Relaxed point defects in ErIr3B2 (P6/mmm)

Each is one defect in a periodic cell, named by the atoms that it adds and removes. Nearby atoms may have rearranged, and its site needn't be the most stable one. Unless it was free, the lattice is the bulk crystal's, which may come from another functional.

One interstitial H atom (B4Er2HIr6), relaxed in r2SCAN with the lattice free:
13
Lattice="2.7482 4.7153 0 -2.7095 4.693 0.0001 0 -0.0001 6.3152" pbc="T T T"
B 0.005 3.122 0.031
B 0.067 6.287 0.027
Er 2.612 4.627 0.054
Ir 1.346 2.322 1.587
Ir -0.017 4.683 1.587
Ir 1.369 7.038 1.587
B 0.005 3.122 3.143
Er 2.612 4.627 3.12
B 0.067 6.286 3.147
Ir 1.349 2.361 4.745
Ir 0.018 4.666 4.745
H -1.591 5.329 4.745
Ir 1.378 7.043 4.745
